Relaxed structures from a DFT study of Nb on Mo's site at the 1/2⟨111⟩ 71° mixed dislocation in Mo (Im-3m)

They can include metastable forms and reference structures, such as a clean host or a free molecule. Learned potentials proposed many of the starting structures, and made any amorphous part.

The defect in the dipole's cell (Mo608Nb), relaxed in PBEsol with the first 420 atoms held:
609
Lattice="37.2058 0 -0.4518 1.2365 31.0146 0.4354 0 0 8.1315" pbc="T T T"
Mo 25.064 1.937 -0.149
Mo 32.927 1.933 -0.083
Mo 28.993 4.07 -0.117
Mo 36.82 4.25 -0.085
Mo 21.181 4.267 -0.144
Mo 25.13 6.333 -0.12
Mo 32.86 6.316 -0.112
Mo 17.371 6.608 -0.111
Mo 28.992 8.49 -0.117
Mo 36.648 8.634 -0.127
Mo 21.357 8.67 -0.1
Mo 32.789 10.741 -0.128
Mo 25.204 10.775 -0.101
Mo 21.506 13.174 -0.055
Mo 13.905 9.036 0.001
Mo 17.725 11.089 -0.047
Mo 14.124 13.567 0.037
Mo 17.855 15.637 0.018
Mo 10.41 11.468 0.111
Mo 10.399 15.875 0.106
Mo 6.924 9.01 0.228
Mo 6.688 13.537 0.182
Mo 22.271 30.952 0.219
Mo 3.434 6.584 0.337
Mo 3.089 11.046 0.273
Mo 3.693 2.279 0.429
Mo 7.634 4.643 0.438
Mo 38.205 30.953 0.424
Mo 7.77 0.3 0.521
Mo 15.705 0.194 0.643
Mo 11.747 2.535 0.604
Mo 19.779 2.158 0.719
Mo 15.888 4.507 0.737
Mo 11.963 6.821 0.708
Mo 27.685 1.873 0.775
Mo 35.569 2.031 0.842
Mo 31.592 4.093 0.797
Mo 23.794 4.17 0.767
Mo 27.705 6.286 0.785
Mo 35.445 6.386 0.794
Mo 19.969 6.503 0.786
Mo 31.546 8.502 0.784
Mo 23.896 8.584 0.795
Mo 16.336 8.886 0.841
Mo 27.727 10.72 0.792
Mo 35.31 10.815 0.764
Mo 20.198 10.967 0.831
Mo 23.987 13.062 0.827
Mo 16.582 13.432 0.902
Mo 20.321 15.509 0.894
Mo 5.072 28.987 0.946
Mo 9.275 9.206 1.041
Mo 12.848 11.391 0.952
Mo 9.16 13.642 1.036
Mo 12.898 15.846 0.98
Mo 16.654 17.957 0.961
Mo 9.136 18.08 1.014
Mo 20.443 20.052 0.958
Mo 5.331 20.204 1.024
Mo 12.914 20.298 0.997
Mo 16.745 22.435 0.993
Mo 9.094 22.517 1.004
Mo 20.672 24.516 1.003
Mo 5.196 24.632 0.994
Mo 12.935 24.733 1.003
Mo 16.847 26.849 1.021
Mo 9.049 26.926 0.991
Mo 12.955 29.146 1.013
Mo 5.542 11.198 1.137
Mo 5.418 15.718 1.07
Mo 20.862 28.861 1.069
Mo 24.936 30.825 1.146
Mo 6.079 6.699 1.244
Mo 1.978 8.735 1.219
Mo 1.771 13.242 1.159
Mo 2.253 4.361 1.279
Mo 2.436 0.066 1.365
Mo 6.379 2.417 1.367
Mo 10.411 0.344 1.469
Mo 10.405 4.759 1.465
Mo 18.37 0.067 1.57
Mo 22.428 2.039 1.639
Mo 14.434 2.425 1.569
Mo 30.302 1.872 1.702
Mo 26.396 4.1 1.68
Mo 34.199 4.157 1.712
Mo 18.549 4.379 1.656
Mo 30.28 6.28 1.691
Mo 22.553 6.41 1.687
Mo 14.726 6.717 1.691
Mo 26.442 8.519 1.693
Mo 34.1 8.553 1.686
Mo 18.83 8.77 1.719
Mo 30.258 10.707 1.687
Mo 22.694 10.862 1.719
Mo 15.277 11.234 1.798
Mo 19.039 13.299 1.776
Mo 19.135 17.845 1.843
Mo 11.562 9.219 1.891
Mo 11.65 13.653 1.893
Mo 7.902 15.827 1.942
Mo 15.384 15.757 1.855
Mo 11.649 18.09 1.903
Mo 15.437 20.244 1.889
Mo 7.852 20.278 1.916
Mo 19.283 22.349 1.888
Mo 11.648 22.529 1.905
Mo 7.78 24.703 1.9
Mo 15.511 24.686 1.909
Mo 3.821 26.769 1.873
Mo 19.46 26.752 1.932
Mo 11.648 26.949 1.905
Mo 7.714 29.086 1.871
Mo 15.577 29.082 1.937
Mo 7.973 11.368 1.982
Mo 4.231 13.387 2.03
Mo 0.83 6.478 2.149
Mo 4.482 8.855 2.097
Mo 0.609 10.919 2.105
Mo 1.02 2.149 2.216
Mo 4.919 4.491 2.198
Mo 8.834 6.815 2.218
Mo 5.109 0.192 2.293
Mo 9.07 2.532 2.331
Mo 13.05 0.301 2.416
Mo 17.114 2.289 2.507
Mo 13.177 4.653 2.495
Mo 25.064 1.937 2.562
Mo 32.927 1.933 2.628
Mo 28.993 4.07 2.593
Mo 36.82 4.25 2.625
Mo 21.181 4.267 2.567
Mo 25.13 6.333 2.59
Mo 32.86 6.316 2.599
Mo 17.371 6.608 2.6
Mo 28.992 8.49 2.594
Mo 36.648 8.634 2.584
Mo 21.357 8.67 2.61
Mo 32.789 10.741 2.583
Mo 25.204 10.775 2.61
Mo 13.905 9.036 2.712
Mo 17.725 11.089 2.663
Mo 21.506 13.174 2.656
Mo 14.124 13.567 2.748
Mo 17.855 15.637 2.729
Mo 2.414 28.87 2.735
Mo 10.41 11.467 2.822
Mo 10.399 15.875 2.816
Mo 6.629 18.014 2.839
Mo 14.158 18.044 2.789
Mo 17.947 20.157 2.78
Mo 10.383 20.311 2.812
Mo 6.541 22.465 2.813
Mo 14.199 22.5 2.805
Mo 18.088 24.609 2.811
Mo 10.36 24.739 2.807
Mo 6.441 26.862 2.786
Mo 14.244 26.919 2.819
Mo 10.339 29.147 2.796
Mo 6.924 9.01 2.939
Mo 6.688 13.537 2.893
Mo 18.212 28.98 2.86
Mo 22.271 30.952 2.93
Mo 3.434 6.584 3.047
Mo 3.089 11.046 2.983
Mo 3.693 2.279 3.139
Mo 7.634 4.643 3.148
Mo 38.205 30.953 3.135
Mo 7.77 0.3 3.232
Mo 11.747 2.535 3.315
Mo 15.705 0.194 3.353
Mo 19.779 2.158 3.43
Mo 15.888 4.507 3.448
Mo 11.963 6.821 3.419
Mo 27.685 1.873 3.485
Mo 31.592 4.093 3.508
Mo 23.794 4.17 3.477
Mo 27.705 6.286 3.495
Mo 35.445 6.386 3.505
Mo 19.969 6.503 3.497
Mo 31.546 8.502 3.495
Mo 23.896 8.584 3.505
Mo 27.727 10.72 3.502
Mo 35.31 10.815 3.475
Mo 20.198 10.967 3.542
Mo 23.987 13.062 3.537
Mo 35.569 2.031 3.553
Mo 16.336 8.886 3.552
Mo 16.582 13.432 3.612
Mo 20.321 15.509 3.605
Mo 12.848 11.391 3.662
Mo 9.16 13.642 3.746
Mo 12.898 15.846 3.691
Mo 16.654 17.957 3.672
Mo 9.136 18.08 3.725
Mo 20.443 20.052 3.668
Mo 5.331 20.204 3.735
Mo 12.914 20.298 3.707
Mo 16.745 22.435 3.704
Mo 9.094 22.517 3.714
Mo 20.672 24.516 3.713
Mo 5.196 24.632 3.704
Mo 12.935 24.733 3.714
Mo 16.847 26.849 3.732
Mo 9.049 26.926 3.701
Mo 5.072 28.987 3.657
Mo 12.955 29.146 3.724
Mo 9.274 9.205 3.752
Mo 5.542 11.198 3.848
Mo 5.418 15.718 3.78
Mo 20.862 28.861 3.78
Mo 1.978 8.735 3.929
Mo 1.771 13.242 3.869
Mo 24.936 30.825 3.857
Mo 2.253 4.361 3.99
Mo 6.079 6.699 3.954
Mo 2.436 0.066 4.075
Mo 6.379 2.417 4.078
Mo 10.411 0.344 4.179
Mo 10.405 4.759 4.176
Mo 18.37 0.067 4.28
Mo 22.428 2.039 4.349
Mo 14.434 2.425 4.279
Mo 30.302 1.872 4.413
Mo 26.396 4.1 4.39
Mo 34.199 4.157 4.423
Mo 18.549 4.379 4.367
Mo 30.28 6.28 4.402
Mo 22.553 6.41 4.398
Mo 14.726 6.717 4.402
Mo 26.442 8.519 4.404
Mo 34.1 8.553 4.396
Mo 18.83 8.77 4.429
Mo 30.258 10.707 4.397
Mo 22.694 10.862 4.429
Mo 15.277 11.234 4.509
Mo 19.039 13.299 4.487
Mo 11.562 9.219 4.602
Mo 11.65 13.653 4.603
Mo 15.384 15.757 4.565
Mo 19.135 17.845 4.553
Mo 11.649 18.09 4.613
Mo 15.437 20.244 4.6
Mo 7.852 20.278 4.627
Mo 19.283 22.349 4.599
Mo 11.648 22.529 4.616
Mo 7.78 24.703 4.61
Mo 15.511 24.686 4.619
Mo 3.821 26.769 4.584
Mo 19.46 26.752 4.642
Mo 11.648 26.949 4.616
Mo 7.714 29.086 4.581
Mo 15.577 29.082 4.647
Mo 7.973 11.368 4.693
Mo 4.231 13.387 4.741
Mo 7.902 15.827 4.653
Mo 4.482 8.855 4.808
Mo 0.609 10.919 4.816
Mo 1.02 2.149 4.926
Mo 4.919 4.491 4.909
Mo 0.83 6.478 4.86
Mo 8.834 6.815 4.928
Mo 5.109 0.192 5.004
Mo 9.07 2.532 5.041
Mo 13.05 0.301 5.126
Mo 17.114 2.289 5.218
Mo 13.177 4.653 5.205
Mo 25.064 1.937 5.272
Mo 32.927 1.933 5.338
Mo 28.993 4.07 5.304
Mo 36.82 4.25 5.336
Mo 21.181 4.267 5.277
Mo 25.13 6.333 5.301
Mo 32.86 6.316 5.309
Mo 17.371 6.608 5.31
Mo 28.992 8.49 5.304
Mo 36.648 8.634 5.294
Mo 21.357 8.67 5.321
Mo 32.788 10.741 5.293
Mo 25.204 10.775 5.32
Mo 13.905 9.036 5.422
Mo 17.725 11.089 5.374
Mo 21.506 13.174 5.366
Mo 17.855 15.637 5.439
Mo 2.414 28.87 5.445
Mo 10.41 11.467 5.532
Mo 14.124 13.567 5.459
Mo 10.399 15.875 5.527
Mo 14.158 18.044 5.5
Mo 17.947 20.157 5.49
Mo 10.383 20.311 5.522
Mo 6.541 22.465 5.524
Mo 14.199 22.5 5.516
Mo 18.088 24.609 5.522
Mo 10.36 24.739 5.518
Mo 6.441 26.862 5.497
Mo 14.244 26.919 5.529
Mo 10.339 29.147 5.507
Mo 6.924 9.01 5.649
Mo 6.688 13.537 5.603
Mo 6.629 18.014 5.55
Mo 18.212 28.98 5.57
Mo 22.271 30.952 5.64
Mo 3.089 11.046 5.694
Mo 3.693 2.279 5.85
Mo 3.434 6.584 5.758
Mo 38.205 30.953 5.845
Mo 7.77 0.3 5.942
Mo 7.634 4.642 5.859
Mo 11.747 2.535 6.025
Mo 15.705 0.194 6.064
Mo 19.779 2.158 6.14
Mo 11.963 6.821 6.129
Mo 27.685 1.873 6.196
Mo 31.592 4.093 6.218
Mo 23.794 4.17 6.188
Mo 15.888 4.507 6.158
Mo 27.705 6.286 6.206
Mo 35.445 6.386 6.215
Mo 19.969 6.503 6.207
Mo 31.546 8.502 6.205
Mo 23.896 8.584 6.216
Mo 27.727 10.72 6.213
Mo 35.31 10.815 6.185
Mo 23.987 13.062 6.248
Mo 35.569 2.031 6.263
Mo 16.336 8.886 6.262
Mo 20.198 10.967 6.252
Mo 16.582 13.432 6.323
Mo 20.321 15.509 6.315
Mo 12.848 11.39 6.373
Mo 12.898 15.846 6.401
Mo 16.654 17.957 6.382
Mo 9.136 18.08 6.435
Mo 20.443 20.052 6.379
Mo 5.331 20.204 6.445
Mo 12.914 20.298 6.418
Mo 16.745 22.435 6.415
Mo 9.094 22.517 6.425
Mo 20.672 24.516 6.424
Mo 5.196 24.632 6.415
Mo 12.935 24.733 6.424
Mo 16.847 26.849 6.442
Mo 9.049 26.926 6.412
Mo 5.072 28.987 6.367
Mo 12.955 29.146 6.434
Mo 9.274 9.206 6.463
Mo 9.16 13.642 6.457
Mo 5.418 15.718 6.491
Mo 20.862 28.861 6.49
Mo 1.978 8.735 6.64
Mo 5.542 11.198 6.558
Mo 1.771 13.242 6.58
Mo 24.936 30.826 6.567
Mo 2.253 4.361 6.7
Mo 6.079 6.699 6.665
Mo 2.436 0.066 6.786
Mo 6.379 2.417 6.789
Mo 10.411 0.344 6.89
Mo 10.405 4.758 6.887
Mo 18.37 0.067 6.991
Mo 14.434 2.425 6.99
Mo 30.302 1.872 7.124
Mo 22.428 2.039 7.06
Mo 26.396 4.1 7.101
Mo 34.199 4.157 7.134
Mo 18.549 4.379 7.078
Mo 30.28 6.28 7.113
Mo 22.553 6.41 7.109
Mo 14.726 6.717 7.113
Mo 26.442 8.519 7.115
Mo 34.1 8.553 7.107
Mo 18.83 8.77 7.14
Mo 30.258 10.707 7.108
Mo 22.694 10.862 7.14
Mo 15.277 11.234 7.22
Mo 19.039 13.299 7.198
Mo 11.562 9.219 7.313
Mo 11.65 13.653 7.314
Mo 15.384 15.757 7.276
Mo 19.135 17.845 7.264
Mo 11.649 18.09 7.324
Mo 15.437 20.244 7.311
Mo 7.852 20.278 7.338
Mo 19.283 22.349 7.31
Mo 11.648 22.529 7.327
Mo 7.78 24.703 7.321
Mo 15.511 24.686 7.33
Mo 3.821 26.769 7.295
Mo 11.648 26.949 7.327
Mo 7.714 29.086 7.292
Mo 7.973 11.368 7.404
Mo 7.902 15.827 7.364
Mo 19.46 26.752 7.353
Mo 15.577 29.082 7.358
Mo 4.482 8.855 7.519
Mo 0.609 10.919 7.527
Mo 4.231 13.387 7.452
Mo 1.02 2.149 7.637
Mo 4.919 4.491 7.62
Mo 0.83 6.478 7.571
Mo 8.834 6.815 7.639
Mo 5.109 0.192 7.715
Mo 13.05 0.301 7.837
Mo 9.07 2.532 7.752
Mo 17.114 2.289 7.929
Mo 13.177 4.653 7.916
Mo 14.158 18.044 8.211
Mo 17.947 20.157 8.201
Mo 10.383 20.311 8.233
Mo 6.541 22.465 8.235
Mo 14.199 22.5 8.227
Mo 18.088 24.609 8.233
Mo 10.36 24.739 8.229
Mo 6.441 26.862 8.208
Mo 14.244 26.919 8.24
Mo 2.414 28.87 8.156
Mo 10.339 29.147 8.218
Mo 6.629 18.014 8.261
Mo 18.212 28.98 8.281
Mo 36.503 13.111 -0.171
Mo 32.739 15.194 -0.155
Mo 28.992 12.927 -0.115
Mo 25.256 15.257 -0.068
Mo 21.6 17.718 0.012
Mo 25.355 19.776 -0.011
Mo 21.807 22.249 0.071
Mo 25.924 24.298 0.101
Mo 22.094 26.639 0.133
Mo 2.949 15.581 0.2
Mo 26.21 28.59 0.222
Mo 30.245 26.27 0.331
Mo 30.23 30.677 0.322
Mo 34.267 28.608 0.423
Mo 34.573 24.325 0.544
Mo 35.095 19.822 0.648
Mo 35.22 15.304 0.717
Nb 31.333 21.869 0.745
Mo 31.505 12.938 0.774
Mo 27.743 15.169 0.807
Mo 31.479 17.375 0.751
Mo 27.781 19.612 0.835
Mo 24.056 17.581 0.886
Mo 24.298 22.129 0.946
Mo 1.456 22.283 1.021
Mo 1.186 26.657 0.961
Mo 1.663 17.777 1.081
Mo 28.718 24.194 1.095
Mo 24.758 26.508 1.053
Mo 28.896 28.483 1.188
Mo 32.873 30.722 1.269
Mo 33.025 26.394 1.359
Mo 36.952 28.742 1.36
Mo 37.548 19.973 1.514
Mo 37.21 24.434 1.451
Mo 37.69 15.438 1.588
Mo 33.951 17.483 1.607
Mo 33.724 22.009 1.563
Mo 26.483 12.972 1.709
Mo 34.012 13.005 1.659
Mo 30.242 15.143 1.681
Mo 26.514 17.443 1.749
Mo 30.221 19.546 1.676
Mo 22.785 15.38 1.769
Mo 22.912 19.927 1.835
Mo 26.72 21.973 1.786
Mo 3.995 22.383 1.915
Mo 23.272 24.411 1.9
Mo 4.138 17.908 1.959
Mo 27.473 26.361 2.012
Mo 23.53 28.728 1.992
Mo 27.591 30.717 2.085
Mo 31.576 28.494 2.172
Mo 35.534 30.829 2.206
Mo 31.835 24.234 2.304
Mo 35.731 26.533 2.302
Mo 36.156 22.163 2.398
Mo 36.503 13.112 2.539
Mo 36.408 17.633 2.468
Mo 32.66 19.659 2.514
Mo 28.992 12.927 2.595
Mo 32.739 15.194 2.556
Mo 25.256 15.258 2.642
Mo 28.992 17.363 2.603
Mo 29.053 21.788 2.62
Mo 21.6 17.718 2.722
Mo 25.356 19.777 2.7
Mo 2.826 20.099 2.845
Mo 21.808 22.249 2.78
Mo 25.924 24.299 2.81
Mo 2.606 24.54 2.801
Mo 22.094 26.639 2.843
Mo 2.95 15.581 2.91
Mo 26.211 28.59 2.933
Mo 30.245 26.268 3.04
Mo 30.23 30.677 3.032
Mo 34.27 28.61 3.134
Mo 34.572 24.324 3.256
Mo 35.221 15.302 3.428
Mo 35.095 19.821 3.361
Mo 31.505 12.939 3.485
Mo 27.742 15.167 3.518
Mo 31.481 17.375 3.462
Mo 27.781 19.615 3.547
Mo 31.349 21.829 3.475
Mo 24.056 17.581 3.596
Mo 24.298 22.13 3.656
Mo 1.459 22.283 3.732
Mo 1.186 26.657 3.671
Mo 1.663 17.777 3.792
Mo 28.705 24.2 3.807
Mo 24.758 26.508 3.764
Mo 28.897 28.485 3.899
Mo 32.873 30.723 3.979
Mo 33.024 26.392 4.067
Mo 36.953 28.743 4.07
Mo 37.55 19.973 4.224
Mo 37.211 24.434 4.16
Mo 37.691 15.438 4.298
Mo 33.95 17.485 4.316
Mo 33.714 22.015 4.266
Mo 26.483 12.973 4.42
Mo 34.012 13.004 4.369
Mo 30.242 15.142 4.39
Mo 30.224 19.547 4.385
Mo 22.785 15.38 4.48
Mo 26.514 17.443 4.458
Mo 22.911 19.926 4.545
Mo 26.721 21.972 4.496
Mo 3.993 22.383 4.626
Mo 23.272 24.411 4.61
Mo 4.138 17.908 4.669
Mo 27.473 26.36 4.723
Mo 23.53 28.728 4.703
Mo 27.591 30.717 4.795
Mo 31.576 28.494 4.882
Mo 35.535 30.829 4.917
Mo 31.828 24.222 4.997
Mo 35.73 26.533 5.012
Mo 36.159 22.164 5.108
Mo 36.407 17.633 5.18
Mo 32.663 19.654 5.223
Mo 28.992 12.926 5.307
Mo 36.503 13.112 5.25
Mo 32.739 15.194 5.268
Mo 28.99 17.359 5.314
Mo 29.054 21.786 5.322
Mo 25.255 15.257 5.354
Mo 21.6 17.718 5.433
Mo 25.355 19.776 5.41
Mo 21.808 22.249 5.491
Mo 25.924 24.298 5.521
Mo 2.607 24.54 5.512
Mo 2.95 15.581 5.621
Mo 2.826 20.099 5.557
Mo 22.094 26.639 5.554
Mo 26.21 28.59 5.644
Mo 30.23 30.677 5.743
Mo 30.244 26.269 5.75
Mo 34.27 28.612 5.843
Mo 34.576 24.324 5.964
Mo 35.222 15.301 6.138
Mo 35.097 19.823 6.068
Mo 31.505 12.939 6.195
Mo 27.742 15.168 6.228
Mo 31.477 17.373 6.169
Mo 31.349 21.834 6.154
Mo 24.056 17.581 6.306
Mo 27.782 19.61 6.252
Mo 24.293 22.129 6.365
Mo 1.457 22.282 6.442
Mo 1.185 26.657 6.382
Mo 1.663 17.776 6.502
Mo 28.713 24.194 6.52
Mo 24.758 26.508 6.475
Mo 28.896 28.484 6.61
Mo 32.873 30.723 6.69
Mo 33.022 26.391 6.774
Mo 36.953 28.742 6.782
Mo 37.55 19.973 6.935
Mo 37.212 24.435 6.871
Mo 37.69 15.439 7.009
Mo 33.947 17.49 7.027
Mo 33.71 22.015 6.969
Mo 26.483 12.973 7.131
Mo 34.012 13.005 7.08
Mo 30.242 15.142 7.102
Mo 30.229 19.55 7.094
Mo 22.785 15.38 7.191
Mo 26.513 17.442 7.17
Mo 26.712 21.97 7.201
Mo 22.911 19.926 7.256
Mo 3.994 22.383 7.336
Mo 23.272 24.411 7.321
Mo 4.138 17.908 7.38
Mo 27.474 26.357 7.433
Mo 23.529 28.728 7.413
Mo 27.591 30.717 7.506
Mo 31.575 28.494 7.593
Mo 35.535 30.831 7.628
Mo 31.854 24.251 7.685
Mo 35.729 26.531 7.723
Mo 36.157 22.165 7.819
Mo 36.408 17.633 7.889
Mo 32.667 19.646 7.93
Mo 28.989 17.358 8.024
Mo 29.022 21.765 8.019
Mo 2.607 24.539 8.222
Mo 2.825 20.099 8.267
